Relaxed structures from a DFT study of an O vacancy near the interface of Si4O5N2 on Si(001)

They can include metastable forms and reference structures, such as a clean host or a free molecule. Learned potentials proposed many of the starting structures, and made any amorphous part.

A reaction's end (H8N22O54Si154), relaxed in HSE06:
238
Lattice="11.5491 0 0 0 11.5491 0 -0.5436 -0.5228 28.8671" pbc="T T T"
O 10.909 7.302 0.155
O 3.298 11.316 0.349
O 0.39 11.351 0.334
Si 10.299 11.401 0.54
Si 9.296 3.832 0.576
O 5.144 6.035 0.611
Si 4.939 11.254 0.632
Si 2.202 3.572 0.681
Si 4.57 7.544 0.674
Si 5.18 3.295 0.831
Si 9.473 7.448 1.002
Si 2.274 7.584 1.048
Si 1.844 11.351 1.143
Si 9.572 1.785 1.829
O 5.568 8.081 1.843
Si 5.47 5.242 2.047
Si 9.564 9.567 1.99
Si 5.486 1.463 2.134
Si 1.807 5.525 2.057
Si 1.851 1.83 2.248
Si 9.388 5.514 2.229
Si 5.542 9.668 2.294
Si 1.822 9.423 2.4
Si 7.589 1.718 3.265
Si 11.365 1.857 3.423
Si 7.399 5.6 3.42
Si 11.409 5.553 3.441
Si 7.623 9.648 3.402
Si 3.662 5.563 3.527
Si 11.349 9.447 3.538
Si 3.71 1.722 3.641
Si 3.701 9.565 3.748
Si 7.51 3.644 4.735
Si 7.511 7.604 4.708
Si 7.596 -0.066 4.822
Si 11.371 7.489 4.826
Si 11.379 11.446 4.792
Si 3.717 3.682 4.924
Si 11.392 3.698 4.87
Si 3.714 7.515 4.885
Si 3.659 11.446 5.06
Si 9.42 7.526 6.139
Si 9.493 -0.108 6.193
Si 1.764 3.677 6.243
Si 5.663 3.665 6.219
Si 9.427 3.694 6.165
Si 1.753 7.529 6.196
Si 5.658 7.551 6.189
Si 5.676 11.423 6.224
Si 1.685 11.432 6.26
Si 9.437 5.623 7.538
Si 1.733 9.472 7.54
Si 9.466 9.475 7.504
Si 1.748 1.775 7.619
Si 5.648 1.762 7.596
Si 9.475 1.788 7.571
Si 1.767 5.622 7.58
Si 5.669 5.62 7.55
Si 5.641 9.478 7.55
Si 3.707 1.747 8.927
Si 7.56 1.752 8.941
Si 3.722 5.626 8.912
Si 7.554 5.625 8.944
Si 11.374 5.626 8.92
Si 3.678 9.493 8.871
Si 7.564 9.486 8.901
Si 11.378 9.482 8.898
Si -0.163 1.773 8.957
Si 3.692 7.589 10.245
Si -0.15 -0.169 10.308
Si 3.701 -0.175 10.29
Si 7.554 -0.168 10.312
Si -0.15 3.692 10.287
Si 3.715 3.675 10.26
Si 7.549 3.677 10.266
Si -0.149 7.583 10.261
Si 7.56 7.58 10.266
Si 9.462 3.637 11.606
Si 1.796 3.654 11.626
Si 5.633 3.684 11.623
Si 1.777 7.555 11.634
Si 9.487 7.604 11.613
Si 5.618 7.659 11.596
Si 1.795 -0.184 11.673
Si 5.614 -0.166 11.672
Si 9.48 -0.166 11.676
Si 9.51 5.611 12.82
Si 5.595 5.698 12.833
Si 1.793 5.589 12.944
Si 1.776 1.744 13.036
Si 5.614 1.765 13.015
Si 9.465 1.754 13.04
Si 1.835 9.448 13.063
Si 5.66 9.505 13.112
Si 9.47 9.482 13.066
Si 7.567 5.779 14.046
Si -0.184 5.454 14.22
Si 3.746 5.682 14.268
Si -0.158 1.677 14.406
Si 7.523 1.743 14.397
Si 3.707 1.796 14.403
Si -0.124 9.402 14.371
Si 3.746 9.458 14.507
Si 7.593 9.589 14.53
Si 7.414 3.887 15.323
Si -0.093 7.359 15.523
Si 7.63 7.51 15.634
Si 3.686 3.805 15.673
Si -0.19 -0.268 15.779
Si 3.736 -0.102 15.799
Si -0.229 3.608 15.752
Si 3.802 7.47 15.838
Si 7.609 -0.03 16.035
Si 9.138 3.865 16.824
Si 5.663 4.441 16.785
H 1.704 1.678 16.945
Si 5.832 6.786 16.936
Si 1.752 6.89 16.87
Si 9.591 7.032 16.877
Si 1.737 0.178 16.989
Si 1.795 4.375 16.967
Si 5.564 -0.041 17.308
Si 9.64 -0.128 17.424
N 9.525 5.385 17.549
O 8.291 2.738 17.76
H -0.23 3.15 18.076
O 1.418 7.852 18.163
O 5.334 10.116 18.204
O 6.046 3.938 18.334
N 5.634 1.345 18.418
O 2.08 3.681 18.443
O 9.368 10.134 18.366
O 10.194 0.977 18.483
O 6.318 6.946 18.497
N 9.872 7.618 18.498
Si 6.9 2.581 18.602
O 10.827 3.202 18.913
Si 9.875 6.013 19.12
Si 1.822 -0.027 19.33
H -0.361 3.946 19.415
Si 9.377 8.933 19.442
Si 4.4 9.954 19.549
N 3.538 -0.086 19.598
Si 1.768 8.412 19.634
O 3.382 8.687 19.569
Si 4.516 1.336 19.777
Si 10.833 1.448 19.942
N 1.051 1.506 19.889
Si 1.918 3.047 19.938
Si 7.157 7.024 19.884
N 7.793 8.634 20.03
N 1.154 10.016 19.999
O 7.394 2.287 20.104
N 8.51 5.902 20.151
N 3.461 2.562 20.558
O 1.229 7.153 20.596
O 1.125 4.351 20.701
Si 0.239 5.804 20.683
O 7.525 -0.319 20.827
O 10.639 0.071 20.818
O 10.337 9.109 20.777
O 5.391 9.697 20.797
H 6.144 6.776 20.913
O 10.088 2.436 21.031
Si 6.992 9.722 21.069
Si -0.118 10.276 21.14
Si 7.01 1.169 21.238
N 5.328 1.17 21.323
Si 8.953 5.618 21.778
N 10.689 5.869 22.038
H 2.852 0.556 22.067
Si 3.846 1.631 22.058
Si 9.173 2.642 22.344
O 8.559 4.138 22.281
O 7.897 1.643 22.499
O 8.03 6.672 22.583
O 7.274 9.253 22.605
O 0.533 10.426 22.634
Si 7.18 7.811 23.331
O 5.596 7.429 23.378
O 3.934 2.054 23.632
O 10.054 2.452 23.67
H 1.276 4.797 23.71
Si 10.933 6.171 23.724
O 10.769 7.755 24.067
Si 0.983 10.91 24.138
N 0.829 5.469 24.316
O 3.203 8.088 24.344
O 2.483 -0.033 24.36
H 7.063 4.381 24.358
O 9.62 5.553 24.464
O 0.011 0.551 24.621
Si 4.679 7.514 24.705
Si 3.565 1.056 24.905
N 7.791 7.755 24.931
Si 10.459 1.657 25.002
N 0.859 9.493 25.094
N 7.093 4.961 25.184
Si 8.359 6.103 25.323
Si 10.888 8.763 25.338
O 4.888 0.273 25.418
O 4.589 6.034 25.395
Si 2.169 8.508 25.539
O 9.762 9.908 25.463
O 9.208 0.912 25.706
N 5.343 8.627 25.836
O 11.027 2.761 26.021
Si 1.329 5.554 25.967
N 7.248 10.556 26.046
O 3.031 1.974 26.125
Si 7.023 8.836 26.051
Si 5.724 5.155 26.184
O 1.79 7.082 26.215
Si 8.879 10.995 26.295
O 2.46 4.48 26.399
Si 5.9 -0.076 26.655
O 10.886 7.915 26.709
O 2.924 9.383 26.656
N 5.087 3.685 26.808
N 8.858 6.18 26.943
Si 3.393 3.302 27.017
N -0.014 5.259 27.008
Si 4.415 9.111 27.183
O 6.449 1.302 27.305
Si -0.404 3.623 27.37
O 6.289 6.035 27.436
Si 10.449 6.521 27.42
O 7.423 8.386 27.564
Si 6.06 2.755 27.937
N 5.067 10.546 27.884
O 9.197 10.952 27.886
Si 7.619 6.806 27.954
O 4.338 7.909 28.243
O 0.698 2.861 28.257
O 9.862 3.604 28.315
O 7.416 3.419 28.509
H 1.212 7.283 28.556
N 3.18 2.999 28.733

A reaction's end (H8N22O54Si154), relaxed in HSE06:
238
Lattice="11.5491 0 0 0 11.5491 0 -0.5436 -0.5228 28.8671" pbc="T T T"
O 10.91 7.325 0.157
O 3.294 11.312 0.342
O 0.387 11.351 0.338
Si 9.294 3.836 0.581
O 5.145 6.036 0.606
Si 4.936 11.253 0.622
Si 10.297 11.391 0.552
Si 2.215 3.576 0.693
Si 4.57 7.546 0.664
Si 5.188 3.299 0.829
Si 9.472 7.453 1.004
Si 2.277 7.585 1.046
Si 1.843 11.352 1.142
Si 9.572 1.784 1.828
O 5.577 8.087 1.823
Si 5.472 5.247 2.046
Si 9.561 9.566 2.004
Si 5.487 1.464 2.127
Si 1.812 5.529 2.063
Si 9.384 5.518 2.231
Si 1.855 1.829 2.25
Si 5.543 9.67 2.286
Si 1.821 9.423 2.4
Si 7.589 1.718 3.263
Si 11.367 1.856 3.422
Si 7.397 5.606 3.423
Si 11.408 5.552 3.44
Si 7.619 9.65 3.406
Si 3.666 5.566 3.53
Si 11.35 9.445 3.543
Si 3.715 1.719 3.641
Si 3.703 9.563 3.744
Si 7.509 3.645 4.733
Si 7.508 7.607 4.713
Si 7.595 -0.063 4.825
Si 11.371 7.487 4.829
Si 11.38 11.446 4.793
Si 3.719 3.681 4.923
Si 11.391 3.697 4.869
Si 3.716 7.516 4.887
Si 3.662 11.443 5.059
Si 9.419 7.526 6.141
Si 9.493 -0.107 6.195
Si 1.764 3.676 6.239
Si 5.664 3.665 6.219
Si 9.426 3.694 6.164
Si 1.754 7.527 6.195
Si 5.658 7.553 6.194
Si 5.677 11.423 6.228
Si 1.687 11.43 6.258
Si 9.436 5.622 7.539
Si 1.732 9.47 7.537
Si 9.465 9.475 7.507
Si 1.748 1.775 7.616
Si 5.648 1.763 7.598
Si 9.474 1.789 7.573
Si 1.767 5.62 7.579
Si 5.67 5.619 7.55
Si 5.641 9.478 7.555
Si 3.705 1.747 8.925
Si 7.559 1.754 8.945
Si 3.722 5.624 8.91
Si 7.554 5.624 8.945
Si 11.374 5.625 8.919
Si 3.674 9.49 8.87
Si 7.564 9.486 8.906
Si 11.378 9.481 8.899
Si -0.163 1.774 8.957
Si 3.691 7.585 10.242
Si -0.149 -0.169 10.307
Si 3.694 -0.176 10.284
Si 7.553 -0.167 10.315
Si -0.149 3.692 10.288
Si 3.712 3.675 10.258
Si 7.548 3.679 10.272
Si -0.148 7.58 10.262
Si 7.559 7.577 10.27
Si 9.464 3.639 11.609
Si 1.797 3.654 11.627
Si 5.627 3.683 11.623
Si 1.779 7.55 11.635
Si 9.489 7.6 11.615
Si 5.614 7.655 11.596
Si 1.794 -0.181 11.675
Si 5.603 -0.169 11.663
Si 9.482 -0.164 11.677
Si 9.515 5.61 12.829
Si 5.583 5.696 12.838
Si 1.775 1.747 13.04
Si 5.599 1.758 13.005
Si 9.467 1.755 13.042
Si 1.79 5.586 12.951
Si 1.842 9.445 13.058
Si 5.651 9.505 13.105
Si 9.472 9.48 13.062
Si 7.56 5.766 14.041
Si -0.181 5.44 14.238
Si 3.737 5.682 14.285
Si -0.155 1.68 14.412
Si 7.51 1.724 14.375
Si 3.705 1.798 14.411
Si -0.116 9.404 14.36
Si 3.745 9.462 14.515
Si 7.586 9.6 14.513
Si 7.393 3.86 15.299
Si -0.066 7.365 15.519
Si 7.601 7.52 15.606
Si 3.674 3.805 15.692
Si -0.174 -0.273 15.767
Si 3.737 -0.099 15.807
Si -0.214 3.595 15.787
Si 3.791 7.475 15.856
Si 7.618 -0.031 16.025
Si 9.128 3.806 16.778
Si 5.664 4.432 16.788
Si 9.576 7.057 16.801
H 1.711 1.685 16.946
Si 5.828 6.78 16.939
Si 1.747 6.879 16.907
Si 1.739 0.183 16.999
Si 1.786 4.377 17.003
Si 5.579 -0.038 17.303
Si 9.663 -0.108 17.401
N 9.428 5.378 17.452
O 8.286 2.737 17.761
H -0.325 3.147 18.236
O 1.396 7.784 18.243
O 5.364 10.113 18.198
O 6.053 3.941 18.337
O 9.387 10.133 18.328
O 10.213 1.041 18.385
N 5.649 1.343 18.417
O 2.118 3.765 18.493
O 6.326 6.945 18.502
N 9.803 7.59 18.471
Si 6.903 2.58 18.612
Si 9.648 5.989 18.987
O 10.939 3.242 19.148
Si 1.838 -0.015 19.344
Si 9.374 8.95 19.419
Si 4.424 9.958 19.538
N 3.56 -0.092 19.582
H 11.124 5.617 19.57
O 3.414 8.68 19.55
Si 1.804 8.421 19.67
Si 4.527 1.335 19.776
N 1.101 1.508 19.889
Si 10.853 1.627 19.853
Si 1.921 3.052 19.946
Si 7.13 7.052 19.902
N 7.8 8.642 20.038
N 1.194 10.013 20.021
O 7.399 2.298 20.116
N 8.473 5.87 20.163
N 3.486 2.562 20.548
O 10.661 0.117 20.63
O 1.306 7.156 20.688
O 10.349 9.14 20.733
O 7.547 -0.307 20.842
O 5.408 9.697 20.794
O 1.32 4.375 20.873
Si 0.473 5.761 20.908
H 6.128 6.799 20.937
O 10.095 2.376 21.143
Si 7.004 9.741 21.078
Si -0.136 10.354 21.079
N 5.336 1.153 21.323
Si 7.015 1.18 21.252
Si 8.97 5.605 21.785
Si 3.855 1.638 22.046
N 10.721 5.856 22.035
H 2.861 0.563 22.061
O 8.555 4.147 22.302
Si 9.155 2.636 22.39
O 7.855 1.663 22.538
O 8.081 6.71 22.555
O 7.283 9.265 22.613
O 0.465 10.511 22.604
Si 7.202 7.818 23.327
O 5.621 7.416 23.369
O 3.94 2.063 23.623
Si 10.933 6.167 23.739
O 9.985 2.495 23.757
H 1.054 4.573 23.839
O 10.788 7.746 24.074
Si 0.955 10.95 24.108
O 2.459 -0.004 24.34
N 0.83 5.443 24.305
O 3.22 8.099 24.308
H 7.08 4.367 24.37
O 9.608 5.552 24.449
O -0.009 0.579 24.638
Si 4.689 7.514 24.687
Si 3.558 1.068 24.89
N 7.801 7.757 24.929
Si 10.441 1.675 25.049
N 0.858 9.512 25.048
N 7.095 4.965 25.183
Si 8.359 6.105 25.328
Si 10.897 8.777 25.333
O 4.871 0.269 25.409
O 4.592 6.038 25.387
Si 2.172 8.528 25.49
O 9.763 9.915 25.46
O 9.211 0.919 25.774
N 5.345 8.625 25.823
Si 1.332 5.562 25.962
Si 7.022 8.838 26.045
N 7.244 10.557 26.04
O 3.03 1.987 26.115
O 11.037 2.779 26.052
Si 5.724 5.159 26.18
O 1.774 7.1 26.151
Si 8.875 10.987 26.312
O 2.462 4.492 26.405
Si 5.889 -0.077 26.642
O 2.921 9.386 26.623
O 10.895 7.936 26.709
N 5.088 3.691 26.806
N 8.869 6.191 26.942
Si 3.394 3.307 27.015
N -0.001 5.279 27.021
Si 4.407 9.109 27.166
O 6.435 1.3 27.295
Si -0.395 3.646 27.396
O 6.295 6.039 27.431
Si 10.459 6.543 27.424
O 7.421 8.388 27.559
Si 6.062 2.756 27.931
N 5.059 10.542 27.872
O 9.182 10.909 27.903
Si 7.624 6.811 27.952
O 4.32 7.904 28.222
O 0.701 2.874 28.276
O 9.872 3.64 28.341
O 7.427 3.41 28.494
H 1.222 7.28 28.55
N 3.186 3.001 28.731
